Relaxed surfaces of Zn4AgLiAl2O8 (Pm)

Miller indices refer to the conventional cell with roughly a = 5.4 Å, b = 6.6 Å, c = 5.2 Å, beta = 90.3°. A slab's termination, or an adsorbate's site, needn't be the most stable one. Unless it was free, the lattice is the bulk crystal's, which may come from another functional.

A (110) slab (3 Ag, 6 Al, 3 Li, 24 O and 12 Zn atoms), relaxed in r2SCAN with the first 16 atoms held:
48
Lattice="5.2067 0 0 0.0435 8.5237 0 0 0 26.2329" pbc="T T F"
Ag 0.13 3.856 11.389
O 2.424 3.953 11.506
Zn 2.637 1.99 11.753
O 4.584 1.771 11.896
Zn 0.071 6.855 12.361
O 2.043 6.697 12.48
Al 2.683 5.074 12.857
O 4.416 5.264 13.085
O 1.82 1.273 13.412
Al 0.042 1.305 13.451
O 4.628 8.215 13.622
Zn 2.681 8.034 13.811
O 2.043 4.405 14.382
Zn 0.071 4.259 14.516
O 4.688 2.376 14.741
Li 2.638 2.462 14.844
Ag 0.093 0.35 6.961
O 2.271 0.51 7.327
O 4.572 6.887 7.638
Zn 2.762 7.285 7.82
O 1.993 3.185 8.464
Zn 0.139 3.235 8.624
Al 2.619 1.555 8.673
O 4.371 1.655 8.864
O 1.809 6.332 9.21
Al 5.239 6.385 9.155
O 4.57 4.77 9.39
Zn 2.639 4.6 9.621
O 2.003 0.881 10.231
Zn 0.031 0.711 10.358
O 4.679 7.374 10.537
Li 2.632 7.497 10.711
Ag 0.116 7.25 15.583
O 2.437 7.47 15.668
Zn 2.642 5.527 15.936
O 4.572 5.151 16.105
O 2.031 1.696 16.63
Zn 0.053 1.862 16.612
Al 2.656 0.061 17.054
O 4.39 0.261 17.256
O 1.806 4.777 17.616
Zn 2.778 3.129 17.664
Al 5.219 4.772 17.726
O 4.628 3.133 17.967
Zn 0.173 7.582 18.432
O 2.008 7.861 18.462
O 4.573 5.949 18.821
Li 2.727 6.172 18.848

A (320) slab (7 Ag, 14 Al, 7 Li, 56 O and 28 Zn atoms), relaxed in r2SCAN with the first 48 atoms held:
112
Lattice="5.2067 0 0 0.087 22.4875 0 0 0 27.0741" pbc="T T F"
O 4.688 5.627 11.805
O 2.043 7.687 11.831
O 4.628 11.572 11.793
Li 2.638 5.692 11.923
Zn 0.071 7.519 11.935
Zn 2.681 11.359 11.946
Al 0.086 13.19 11.926
O 1.864 13.165 11.882
Zn 0.115 18.845 11.889
Zn 2.637 0.066 11.973
Ag 0.13 1.967 11.963
Al 2.726 17.003 12.045
O 2.086 18.668 11.977
O 2.424 2.04 12.096
O 4.671 22.311 12.073
O 4.459 17.147 12.304
O 4.731 14.002 13.393
O 2.086 16.062 13.419
O 4.671 19.947 13.381
Zn 0.071 4.732 13.477
Li 2.681 14.066 13.51
Zn 0.115 15.893 13.523
Zn 2.724 19.734 13.534
O 1.907 21.54 13.47
Al 0.129 21.564 13.514
Al 2.683 2.89 13.633
O 2.043 4.555 13.565
Zn 2.681 8.44 13.561
Ag 0.173 10.341 13.551
O 4.628 8.198 13.661
O 2.468 10.415 13.684
O 4.416 3.034 13.892
O 2.043 1.949 15.007
O 4.628 5.834 14.969
O 4.775 22.376 14.981
Zn 0.071 1.78 15.111
Zn 2.681 5.621 15.122
O 1.864 7.427 15.058
Al 0.086 7.451 15.102
Zn 0.115 13.107 15.065
Zn 2.724 16.815 15.149
Ag 0.217 18.716 15.139
Li 2.725 22.441 15.098
Al 2.726 11.265 15.22
O 2.086 12.929 15.153
O 4.671 16.572 15.248
O 2.511 18.789 15.272
O 4.459 11.408 15.48
Ag 0.177 21.91 6.971
O 4.655 19.819 7.262
O 2.362 21.949 7.352
Zn 2.845 20.149 7.499
Ag 0.141 7.727 8.512
O 4.628 17.348 8.484
Al 0.095 18.949 8.616
O 1.88 18.927 8.672
Al 2.613 0.235 8.871
O 4.566 5.673 8.861
O 2.315 7.829 8.903
O 1.985 1.875 8.972
O 4.363 0.303 9.095
Zn 2.75 6.014 9.083
Zn 2.853 17.338 9.062
Zn 0.132 1.898 9.154
Ag 5.219 15.66 9.545
O 4.563 3.27 10.189
O 4.739 19.683 10.172
O 1.805 4.828 10.28
Al 0.026 4.9 10.263
O 2.084 21.761 10.269
Zn 2.634 3.042 10.378
Al 2.66 8.613 10.416
Li 2.685 19.852 10.421
Zn 0.109 21.548 10.356
O 2.043 10.264 10.488
O 4.618 13.898 10.495
O 2.328 16.183 10.513
O 4.41 8.689 10.622
Zn 0.192 10.27 10.661
Zn 2.817 14.352 10.714
Zn 0.237 10.067 16.415
Zn 2.832 14.171 16.416
O 2.066 10.274 16.485
O 4.697 8.296 16.56
O 4.693 14.147 16.612
Zn 2.659 2.766 16.746
Ag 0.146 4.562 16.75
Al 0.074 15.805 16.742
O 1.87 15.793 16.66
O 2.12 21.335 16.713
Zn 0.143 21.515 16.728
O 4.601 2.401 16.829
O 2.493 4.708 16.848
Li 2.664 8.421 16.776
Al 2.75 19.647 16.834
O 4.479 19.826 17.097
Zn 2.774 0.08 17.987
Zn 0.197 7.204 18.035
Zn 0.219 18.409 17.994
O 2.033 7.233 18.122
O 4.634 16.717 18.064
Li 2.788 16.949 18.139
O 2.056 18.67 18.081
O 1.811 1.71 18.248
O 4.627 0.054 18.272
Al 0.018 1.708 18.352
Al 2.668 5.637 18.42
O 4.389 5.828 18.791
O 4.566 2.664 19.639
Zn 0.147 4.351 19.594
O 1.982 4.597 19.628
Li 2.716 2.883 19.696

A (100) slab (2 Ag, 4 Al, 2 Li, 16 O and 8 Zn atoms), relaxed in r2SCAN with the first 16 atoms held:
32
Lattice="5.2067 0 0 0 6.5586 0 0 0 23.4494" pbc="T T F"
O 4.644 0 9.776
Li 2.594 0 9.91
Al 2.639 3.279 10.05
O 4.372 3.279 10.346
Zn 0.028 1.592 10.805
O 1.999 1.79 10.796
O 1.999 4.768 10.796
Zn 0.028 4.966 10.805
O 4.584 1.351 12.644
O 4.584 5.207 12.644
Zn 2.637 1.611 12.674
Zn 2.637 4.947 12.674
Al 0.042 0 13.543
O 1.82 0 13.493
Ag 0.13 3.279 13.586
O 2.424 3.279 13.738
O 4.579 1.311 7.173
Ag 5.17 3.279 7.19
O 4.579 5.248 7.173
Zn 2.793 1.6 7.607
Zn 2.793 4.958 7.607
Al 0.04 0 8.085
O 1.825 0 8.059
O 2.24 3.279 8.31
O 4.64 0 15.228
Li 2.584 0 15.479
Al 2.613 3.279 15.551
Zn 0.131 1.664 15.969
O 4.339 3.279 15.975
Zn 0.131 4.895 15.969
O 1.968 1.748 16.084
O 1.968 4.811 16.084

A (210) slab (5 Ag, 10 Al, 5 Li, 40 O and 20 Zn atoms), relaxed in r2SCAN with the first 32 atoms held:
80
Lattice="5.2067 0 0 0.0435 14.2021 0 0 0 27.7657" pbc="T T F"
Al 2.683 7.589 11.679
Zn 0.071 9.437 11.73
O 2.043 9.25 11.797
O 4.416 7.702 11.952
Zn 2.681 13.112 12.228
O 4.628 12.86 12.3
Ag 0.13 0.8 12.431
O 2.424 0.858 12.571
O 4.688 4.455 12.683
Li 2.638 4.506 12.807
O 2.043 6.499 12.939
Zn 0.071 6.32 13.023
O 4.628 10.364 13.336
Zn 2.681 10.135 13.464
O 1.864 11.937 13.602
Al 0.086 11.957 13.648
Al 2.683 1.531 14.193
Zn 0.071 3.379 14.244
O 2.043 3.193 14.311
O 4.416 1.645 14.466
Zn 2.681 7.054 14.742
O 4.628 6.802 14.814
Ag 0.173 8.944 14.945
O 2.468 9.003 15.085
O 4.731 12.599 15.197
Li 2.681 12.651 15.321
Zn 0.071 0.262 15.537
O 2.043 0.442 15.453
O 4.628 4.307 15.85
Zn 2.681 4.078 15.978
O 1.864 5.88 16.116
Al 0.086 5.899 16.162
O 4.616 10.966 7.246
Ag 0.141 13.067 7.161
Zn 2.799 11.237 7.507
O 2.321 13.046 7.563
O 4.568 8.367 8.142
Al 0.049 9.93 8.481
O 1.834 9.896 8.538
Zn 2.803 8.265 8.745
Ag 5.193 6.589 9.014
Al 2.665 13.635 9.16
O 2.006 1.059 9.442
O 4.413 13.673 9.395
Zn 0.153 1.036 9.619
O 4.614 4.729 9.77
Zn 2.81 5.12 10.059
O 2.292 6.956 10.058
O 4.695 10.466 10.117
Li 2.639 10.603 10.38
O 2.041 12.528 10.442
Zn 0.067 12.294 10.509
O 4.594 2.272 10.829
Zn 2.666 2.025 10.983
O 1.848 3.83 11.096
Al 0.071 3.868 11.114
Al 2.708 9.645 16.741
O 2.077 11.337 16.814
Zn 0.101 11.54 16.83
O 4.438 9.803 17.031
O 4.6 0.674 17.314
Zn 2.659 1.053 17.278
Ag 0.142 2.841 17.475
O 2.491 2.968 17.587
O 4.69 6.56 17.71
Zn 0.211 8.35 17.755
Li 2.655 6.659 17.94
O 2.045 8.517 17.874
Zn 2.816 12.435 18.208
O 4.671 12.378 18.478
O 1.854 14.024 18.641
Al 0.061 14.015 18.748
Zn 0.19 5.32 19.05
O 2.027 5.324 19.146
Al 2.666 3.708 19.257
O 4.389 3.854 19.643
O 4.567 0.614 20.135
Li 2.718 0.825 20.222
Zn 0.145 2.3 20.276
O 1.982 2.53 20.334
